Relaxed structures: amorphous Ge14Te36S25Se25

A learned potential made each cell by melting and quenching, and DFT then relaxed it at 0 K.

A cell of the glass, with its volume free (14 Ge, 25 S, 25 Se and 36 Te atoms), relaxed in r2SCAN+rVV10:
100
Lattice="14.6955 0 0 0 14.6955 0 0 0 14.6955" pbc="T T T"
Se 3.825 10.533 0.113
Te 7.565 13.83 0.197
Ge 13.264 11.365 0.268
Se 3.909 3.065 0.488
S 13.813 9.232 0.498
Se 4.955 14.227 0.504
S 3.022 6.747 0.563
Ge 13.714 1.932 0.692
Ge 1.64 3.235 1.23
S 7.021 10.36 1.211
Ge 1.857 11.267 1.316
Se 7.888 1.254 1.495
S 12.468 6.288 1.456
Te 7.433 7.958 1.517
Ge 11.289 4.383 1.611
S 0.904 1.176 1.708
S 5.205 10.849 1.922
Te 10.114 11.757 1.935
S 12.379 12.586 1.902
Se 12.237 2.408 2.488
Ge 3.369 5.864 2.575
Te 0.39 9.55 2.652
Se 9.45 4.864 3.034
S 5.397 4.968 2.982
S 1.722 4.447 3.117
Te 10.845 9.334 3.162
Te 2.592 12.841 3.246
S 3.556 7.629 3.952
Te 7.147 13.946 3.979
Se 7.53 7.967 4.055
S 13.977 6.348 4.325
Ge 5.552 6.707 4.401
Se 12.507 10.306 4.768
S 12.112 6.92 4.971
Te 2.035 10.848 5.037
Te 4.759 14.623 5.069
Te 7.578 2.84 5.233
Te 10.841 4.861 5.203
Te 8.044 11.748 5.521
Se 1.022 0.024 5.698
Te 5.559 10.571 5.879
Te 13.861 2.797 6.177
Se 2.289 5.069 6.334
Se 10.131 0.042 6.369
Ge 0.212 6.245 6.394
S 5.882 6.087 6.529
Te 5.442 2.136 6.742
S 9.417 2.118 6.67
Se 10.994 10.446 6.71
S 0.198 8.43 6.9
Te 0.077 12.623 6.9
Te 1.449 1.841 7.572
Ge 3.922 6.278 7.563
Se 13.389 4.847 7.652
Te 9.37 7.497 7.668
Te 4.688 12.417 7.749
S 3.66 8.439 7.964
Te 8.585 13.406 8.003
Ge 1.543 8.476 8.686
Te 7.567 9.247 8.689
Te 12.955 14.113 8.712
Te 8.378 5.16 8.792
Te 12.292 10.566 8.85
Se 2.714 14.488 9.046
S 4.455 5.174 9.438
S 12.527 8.147 9.498
S 4.365 0.976 9.822
Te 11.521 2.272 9.788
S 1.1 6.627 9.849
Te 1.408 10.708 9.97
Te 9.149 0.787 10.144
Te 0.109 2.959 10.119
Se 4.85 11.402 10.125
Te 10.248 4.604 10.686
Ge 3.071 6.21 10.845
Se 14.061 13.561 10.891
Te 7.083 12.313 11.047
Te 8.317 9.874 11.335
Te 0.801 0.932 11.718
Ge 12.397 8.255 11.707
Se 10.207 13.732 11.699
Se 4.038 8.127 11.868
S 13.104 10.423 11.968
Te 3.925 1.386 12.231
Se 6.598 1.817 12.223
S 2.48 4.678 12.351
Te 1.845 9.331 12.359
Se 13.697 6.42 12.513
Se 10.471 7.897 13.087
Se 6.082 5.631 13.177
Se 3.899 13.643 13.248
S 11.792 11.326 13.252
Se 12.886 0.552 13.677
Te 10.216 0.334 13.907
Ge 3.95 5.157 13.986
Ge 11.878 6.196 14.001
S 10.784 4.228 14.126
Te 7.076 3.292 14.182
Se 0.583 12.52 14.431
S 14.685 3.763 14.497

A cell of the glass, with its volume free (14 Ge, 25 S, 25 Se and 36 Te atoms), relaxed in r2SCAN+rVV10:
100
Lattice="14.5588 0 0 0 14.5588 0 0 0 14.5588" pbc="T T T"
Te 6.766 0.792 0.232
Se 9.519 3.893 0.385
Te 2.834 1.07 0.481
Ge 9.742 7.54 0.518
Te 6.657 12.675 0.546
Se 13.763 4.115 0.554
Se 0.584 6.56 0.644
Se 9.719 12.007 0.802
Se 12.471 1.942 0.932
Se 4.147 7.647 1.176
Se 4.155 12.175 1.172
Se 8.324 5.775 1.306
Se 5.301 4.058 1.747
Te 6.686 8.693 1.722
Te 2.689 3.529 1.801
Te 1.121 13.864 1.848
Te 10.34 14.239 1.963
S 11.022 8.557 2.056
S 13.619 11.635 2.58
Te 0.852 9.912 2.719
Te 6.426 2.071 2.763
Te 13.867 1.145 2.86
Te 9.343 9.733 3.314
Te 4.179 13.338 3.44
Se 14.544 5.483 3.988
Se 2.534 2.64 4.206
S 5.347 8.076 4.237
Te 6.427 12.112 4.445
Te 10.632 2.693 4.474
Te 10.088 13.694 4.665
Se 10.998 5.199 4.84
Te 12.781 11.976 4.876
Te 2.371 5.078 5.109
Te 6.916 6.571 5.213
Se 8.986 8.239 5.301
Se 7.723 0.197 5.389
Te 0.984 9.672 5.386
Ge 13.173 4.865 5.773
Te 0.228 13.893 5.773
Se 4.992 4.352 6.047
Te 5.013 9.95 6.006
Te 2.308 12.073 6.192
Te 8.632 2.491 6.401
Se 13.292 2.544 6.525
S 11.963 9.285 7.043
Te 2.564 1.025 7.085
S 8.708 11.256 7.14
Te 3.272 7.91 7.256
Se 13.752 6.179 7.701
Se 11.802 12.969 7.661
S 9.738 6.481 8.045
Te 0.697 2.765 8.223
Ge 11.789 7.37 8.225
Te 7.098 9.452 8.294
Ge 5.154 4.376 8.379
Te 10.67 10.912 8.476
S 6.043 2.332 8.567
Te 5.392 11.674 8.887
S 6.588 5.996 8.984
Te 9.78 1.527 9.065
Te 7.973 13.934 9.065
Te 13.797 10.96 9.172
Te 4.935 7.738 9.486
Te 2.971 13.886 9.743
S 3.457 4.762 9.833
Se 2.649 10.174 9.914
Te 13.26 1.294 10.22
Ge 9.577 7.197 10.186
Se 0.542 9.02 10.212
S 11.749 7.734 10.432
S 8.385 9.105 10.45
Ge 5.476 1.724 10.639
S 3.249 1.496 10.748
S 14.438 12.534 10.895
Se 6.744 14.402 11.262
Se 8.656 5.454 11.474
S 14.529 5.469 11.614
Se 10.173 12.756 11.595
Te 10.844 0.681 11.793
S 11.633 3.685 11.822
Ge 4.512 4.823 11.875
S 6.068 3.257 12.136
S 2.524 7.625 12.127
S 0.039 1.765 12.161
Ge 2.946 11.065 12.157
S 3.279 13.234 12.2
S 5.797 6.519 12.56
Ge 13.69 3.751 12.754
Se 5.028 10.14 12.88
Ge 14.084 11.532 12.854
Ge 10.355 5.025 13.057
S 12.359 10.124 13.059
Ge 1.463 6.001 13.19
S 2.873 4.206 13.258
Ge 4.297 7.947 13.435
Ge 11.336 12.065 13.564
S 11.382 6.877 13.715
S 1.35 10.575 13.692
S 13.177 13.254 14.028
Se 8.181 9.036 14.11

A cell of the glass, with its volume free (14 Ge, 25 S, 25 Se and 36 Te atoms), relaxed in r2SCAN+rVV10:
100
Lattice="14.6794 0 0 0 14.6794 0 0 0 14.6794" pbc="T T T"
Te 7.57 9.015 0.449
Te 10.025 11.818 0.546
Te 7.213 13.694 0.546
Te 9.349 5.281 0.605
Te 13.695 8.66 0.768
Te 4.593 0.405 1.441
S 13.463 0.207 1.497
Te 3.006 6.718 1.543
Te 3.974 12.236 1.56
Se 2.565 2.213 1.994
Se 3.818 9.189 1.999
S 7.51 5.323 2.196
Te 0.255 10.817 2.166
Te 6.607 3.099 2.507
Te 11.199 6.288 2.492
Se 9.773 0.765 2.797
Te 0.584 7.119 2.819
Se 11.242 11.904 2.838
Te 14.623 4.3 2.876
Te 6.163 8.79 2.864
Te 14.54 1.274 3.446
Se 7.628 12.144 3.845
Te 2.472 12.771 3.82
Ge 9.666 13.349 3.893
Te 2.491 3.584 4.189
Te 8.144 1.915 4.419
S 10.626 5.071 4.467
S 8.934 8.385 4.579
S 12.537 9.041 4.655
Se 12.549 1.657 5.033
Ge 9.015 6.306 5.441
S 13.902 12.748 5.39
S 4.82 2.677 5.486
S 6.938 5.431 5.501
Te 4.3 11.244 5.509
S 1.223 9.797 5.63
Te 6.055 13.34 5.556
Se 3.734 6.924 5.711
Te 10.474 9.605 5.896
Se 10.183 13.512 6.21
Ge 12.429 14.276 6.165
Se 1.65 0.818 6.39
Ge 13.942 9.056 6.366
Ge 1.969 8.013 6.816
Ge 3.662 1.912 7.126
S 14.635 7.064 7.117
S 6.211 9.55 7.065
Ge 4.876 7.921 7.594
Ge 14.14 12.298 7.585
Se 14.503 3.343 7.684
Ge 7.351 5.289 7.696
S 9.369 6.283 7.661
S 10.999 3.013 7.923
S 13.157 10.318 8.062
S 4.439 0.069 8.248
S 13.022 14.081 8.342
S 7.45 3.147 8.362
Se 1.646 12.056 8.448
Ge 2.218 14.334 8.358
S 3.28 3.508 8.709
S 3 8.571 8.711
Te 7.586 12.853 8.774
Ge 12.714 3.769 9.125
Se 5.747 6.281 9.091
Te 9.666 9.136 9.244
Te 5.275 11.41 9.288
Ge 1.32 2.771 9.449
Ge 9.396 3.056 9.473
S 12.53 5.914 9.766
Se 10.732 11.337 9.987
S 1.375 0.64 10.173
Se 9.463 0.91 10.429
Se 8.851 12.348 10.96
Se 13.075 2.488 11.088
Se 9.242 4.774 11.123
Te 5.639 9.307 11.335
S 0.293 10.298 11.295
Se 0.367 3.81 11.399
Se 14.625 8.026 11.39
Te 4.464 13.075 11.472
Te 7.279 1.169 11.746
Ge 11.377 5.665 11.67
Te 8.762 8.39 11.739
S 2.941 5.863 12.066
Se 1.94 11.076 12.352
S 11.04 7.731 12.457
Te 2.972 3.667 13.139
Te 6.573 4.989 13.125
Te 6.031 11.575 13.272
Te 1.334 7.273 13.383
Se 13.369 12.769 13.473
Te 5.601 7.541 13.738
Te 12.031 10.626 13.667
Se 3.87 0.736 13.783
Se 12.382 5.006 13.816
Se 8.119 1.16 14.124
Se 13.83 1.483 14.444
Te 11.534 2.756 14.539
S 4.905 4.119 14.593
Te 0.986 12.39 14.654

A cell of the glass, with its volume free (14 Ge, 25 S, 25 Se and 36 Te atoms), relaxed in r2SCAN+rVV10:
100
Lattice="14.6326 0 0 0 14.6326 0 0 0 14.6326" pbc="T T T"
Te 12.97 5.484 0.062
Te 12.146 11.438 0.057
S 0.284 13.768 0.542
Te 11.512 2.5 0.826
S 6.503 0.2 1.143
Ge 2.991 3.201 1.102
Se 4.961 8.808 1.121
Ge 1.851 0.521 1.337
Te 9.676 11.529 1.359
S 8.05 7.5 1.546
Ge 6.548 2.37 1.669
Se 1.412 10.137 1.736
Te 14.19 6.683 2.145
S 1.199 2.478 2.246
Se 5.04 6.721 2.247
Ge 0.985 12.419 2.227
Te 9.602 5.818 2.275
Te 10.626 13.99 2.282
Se 12.587 8.712 2.489
Se 4.723 3.421 2.732
S 2.769 13.678 2.762
Se 12.493 1.634 3.03
Se 5.666 11.724 3.039
S 8.274 2.442 3.086
Ge 14.469 9.831 3.521
Se 13.974 12.139 3.902
Te 3.187 6.933 3.963
Se 8.158 4.42 4.062
Te 11.728 3.662 4.46
S 8.785 9.899 4.511
Te 10.876 7.33 4.616
Te 3.756 10.807 4.551
Te 7.589 12.021 4.614
Se 10.739 13.031 4.744
S 0.376 8.619 5.263
S 1.981 0.537 5.67
Te 13.892 4.702 5.778
Se 4.562 7.74 5.951
S 4.806 3.883 6.075
Te 12.247 14.562 6.056
Se 9.022 6.652 6.371
Te 12.643 9.104 6.486
Ge 8.689 9.001 6.584
Se 4.388 12.133 6.589
Te 10.461 1.902 6.742
Te 7.038 3.217 6.674
Te 6.548 0.498 6.987
Ge 2.419 13.414 6.989
Te 2.025 2.459 7.125
Ge 4.509 5.757 7.3
S 0.673 11.991 7.253
Se 14.189 2.916 7.607
Se 6.766 9.669 7.799
S 10.405 9.654 7.861
Se 9.584 12.364 8.011
Se 2.26 5.679 8.129
Te 13.239 7.08 8.48
Te 8.89 0.196 8.694
S 6.211 6.233 8.702
S 2.805 13.79 9.161
Ge 7.932 11.097 9.297
Ge 1.531 11.92 9.312
S 2.689 9.963 9.428
Se 10.539 4.998 9.722
Te 12.416 12.049 9.732
Te 12.04 0.314 9.89
S 6.18 12.361 9.928
Te 8.626 3.312 10.119
Te 13.545 9.106 10.333
Te 9.62 7.737 10.464
Te 2.806 5.71 10.632
Te 6.465 4.861 10.692
Te 0.72 1.849 10.847
Te 3.179 2.999 11.094
Te 14.077 5.078 11.052
Se 14.6 12.165 11.086
Se 8.937 10.245 11.215
Se 11.859 3.873 11.573
Ge 3.263 9.949 11.573
S 5.189 8.847 11.903
Ge 6.859 13.069 11.93
S 5.882 0.436 12.043
S 3.25 12.135 12.102
Se 9.229 13.221 12.175
Se 13.664 7.086 12.619
Te 12.515 14.484 12.584
Te 8.491 6.771 12.752
S 2.053 8.806 13.085
Se 12.11 9.501 13.118
S 9.284 0.565 13.296
Te 13.729 2.226 13.335
S 4.144 5.758 13.555
Ge 4.076 8.036 13.688
S 6.449 11.816 13.747
Ge 7.158 1.005 13.779
S 6.975 3.187 14.239
Te 4.142 12.272 14.302
S 3.248 1.382 14.449
Se 2.241 5.157 14.569
Te 9.786 8.441 14.629

A cell of the glass, with its volume free (14 Ge, 25 S, 25 Se and 36 Te atoms), relaxed in r2SCAN+rVV10:
100
Lattice="14.7057 0 0 0 14.7057 0 0 0 14.7057" pbc="T T T"
Te 8.227 0.032 0.115
S 1.636 7.043 0.273
Te 12.848 11.287 0.317
Ge 4.134 14.598 0.257
Te 12.98 1.646 0.443
Ge 14.528 8.293 0.647
Te 10.806 5.37 0.714
S 2.042 0.21 1.002
S 9.57 9.647 1.026
S 6.501 3.768 1.137
S 4.042 9.434 1.266
Se 0.336 10.51 1.375
Ge 4.514 11.584 1.527
Te 10.219 14.255 1.971
S 3.094 3.131 2.072
S 5.185 0.11 2.249
Se 7.744 9.645 2.244
Te 8.741 6.281 2.361
Se 13.298 7.099 2.401
Te 0.056 4.924 2.518
Te 11.508 9.877 2.517
Te 6.89 12.076 2.47
Ge 4.981 4.125 2.768
Ge 3.079 14.306 2.924
S 3.007 12.101 3.135
Te 12.034 3.2 3.244
Se 4.124 6.315 3.196
Te 9.571 1.87 3.494
S 5.692 7.62 4.004
Te 13.852 12.865 4.109
Te 0.745 8.518 4.36
Se 5.686 2.82 4.647
Te 8.898 4.767 4.71
Te 9.808 8.375 4.725
S 2.294 0.584 4.753
Te 9.762 12.032 5.196
Te 13.588 2.029 5.278
S 1.088 6.364 5.401
Se 2.678 9.803 5.486
Te 11.727 14.044 5.472
Te 11.133 6.154 5.818
Te 1.187 13.407 5.842
Te 5.997 13.972 6.226
Te 5.272 7.962 6.393
Te 4.419 4.026 6.54
Se 10.609 10.055 6.569
S 5.705 11.602 6.61
Se 8.342 14.431 7.052
Te 9.838 2.978 7.443
Te 7.433 6.716 7.412
S 14.247 10.605 7.392
Ge 0.408 6.585 7.543
Te 13.022 3.554 7.61
Ge 1.669 9.922 7.628
S 13.077 7.312 7.872
Se 6.199 4.535 8.194
Se 0.759 4.343 8.256
Se 2.025 7.861 8.772
Te 5.004 11.084 8.869
Se 2.566 11.723 8.903
Te 7.921 1.288 9.083
S 10.643 12.108 9.097
Se 12.231 0.437 9.389
Te 4.568 0.769 9.387
Se 9.652 4.587 9.466
Te 13.459 9.622 9.458
S 7.846 10.031 9.669
Se 1.047 14.618 9.704
Se 6.422 14.001 10.178
Te 11.995 5.072 10.325
S 5.787 7.329 10.515
Ge 9.874 10.574 10.489
S 10.73 8.485 10.634
Ge 12.049 13.075 10.583
Te 13.997 1.753 10.725
Se 13.903 11.728 11.033
Se 2.766 0.446 11.206
Ge 7.245 8.783 11.431
S 2.803 5.568 11.828
S 12.234 3.315 11.936
S 14.311 7.007 12.083
S 5.901 4.11 12.152
Ge 4.948 6.122 12.19
Se 9.35 8.012 12.338
Se 2.797 9.337 12.26
S 10.686 13.453 12.344
Ge 1.695 7.293 12.745
Se 9.985 11.387 12.746
Te 9.453 1.71 13.008
Se 6.338 10.378 12.96
Te 14.404 0.36 13.126
Se 5.257 1.033 13.269
Se 13.377 8.747 13.302
Te 9.036 4.363 13.531
Ge 4.567 9.063 13.832
Ge 5.156 3.27 14.11
S 5.345 6.988 14.178
S 4.151 12.505 14.212
Te 14.088 4.16 14.626
Se 2.936 3.881 14.684

A cell of the glass, with its volume free (14 Ge, 25 S, 25 Se and 36 Te atoms), relaxed in r2SCAN+rVV10:
100
Lattice="14.6105 0 0 0 14.6105 0 0 0 14.6105" pbc="T T T"
S 9.535 4.239 0.166
S 1.48 6.506 0.168
Ge 14.083 14.089 0.231
Ge 12.677 2.624 0.35
S 1.476 13.082 0.296
S 0.054 1.63 0.501
Te 5.429 4.675 0.47
Se 10.994 1.062 1
Te 3.496 7.173 1.317
Se 7.021 10.618 1.379
Te 4.638 11.543 1.403
S 12.909 4.431 1.636
Ge 10.771 5.132 1.78
S 10.541 7.384 1.805
Te 7.551 0.029 2.027
S 13.192 13.1 2.028
Te 13.296 8.859 2.17
Ge 0.634 12.216 2.217
Se 0.989 9.867 2.318
Te 3.172 3.446 2.559
Te 6.783 5.837 2.665
Te 5.032 0.016 2.927
Te 7.969 3.458 3.626
S 10.1 4.644 3.832
S 1.85 13.099 3.887
Te 6.999 10.905 3.967
Se 4.958 2.415 4.076
Te 0.946 2.829 4.06
Te 8.921 13.462 4.131
Se 2.129 6.839 4.305
Te 9.627 9.898 4.388
Se 10.217 1.121 4.637
Se 12.562 8.263 4.611
Te 5.141 7.72 5.009
S 13.107 12.125 5.074
Te 0.639 5.277 5.442
Se 12.606 3.233 5.644
Ge 0.681 12.259 5.608
Te 7.61 6.611 5.771
Ge 13.329 10.073 5.952
S 0.957 10.084 6.128
Te 13.98 1.071 6.584
Te 8.981 8.775 6.789
Te 4.828 13.097 6.752
Ge 10.165 0.969 7.005
Te 4.074 4.546 6.965
Se 6.614 11.209 7.067
Te 6.398 0.753 7.295
Te 3.097 1.811 7.438
Te 4.968 9.223 7.424
Se 1.113 13.631 7.447
Se 11.412 6.273 7.506
Ge 11.69 3.936 7.707
S 12.178 9.951 7.838
S 9.658 2.994 7.897
Se 8.561 14.049 7.906
Se 12.073 0.033 8.028
Se 6.452 4.162 8.03
S 3.218 6.175 8.361
Te 13.539 7.215 8.739
Te 0.294 4.788 9.027
Te 3.177 11.412 9.275
Te 13.878 11.467 9.288
Se 12.918 3.314 9.628
Te 6.109 2.675 10.084
Te 3.333 1.26 10.21
S 6.657 9.43 10.393
Se 10.104 12.039 10.392
Se 10.084 8.38 10.477
S 1.098 0.26 10.689
Se 6.392 7.197 10.727
Te 3.245 9.037 10.759
S 6.708 13.85 10.892
Se 0.903 7.895 11.063
S 9.416 4.751 11.24
S 12.966 10.245 11.198
Te 1.333 12.531 11.198
Te 3.143 5.082 11.283
Ge 8.621 6.845 11.516
S 10.008 1.007 11.619
S 5.504 4.525 11.629
Ge 8.834 13.693 11.562
Ge 9.544 10.25 11.865
S 14.479 9.463 12.278
Se 7.177 10.346 12.32
S 12.378 3.089 12.783
Se 12.92 13.706 12.821
Ge 10.831 4.698 12.988
Te 5.542 13.456 13.017
Se 12.166 6.636 13.13
Ge 10.831 0.042 13.473
Te 4.606 1.35 13.526
Te 3.744 10.355 13.505
Te 1.829 4.406 13.636
S 8.385 7.295 13.686
S 9.134 13.199 13.745
Se 4.826 8.096 13.967
Se 10.721 10.191 13.99
Ge 10.469 7.864 14.222
Se 6.756 2.497 14.357
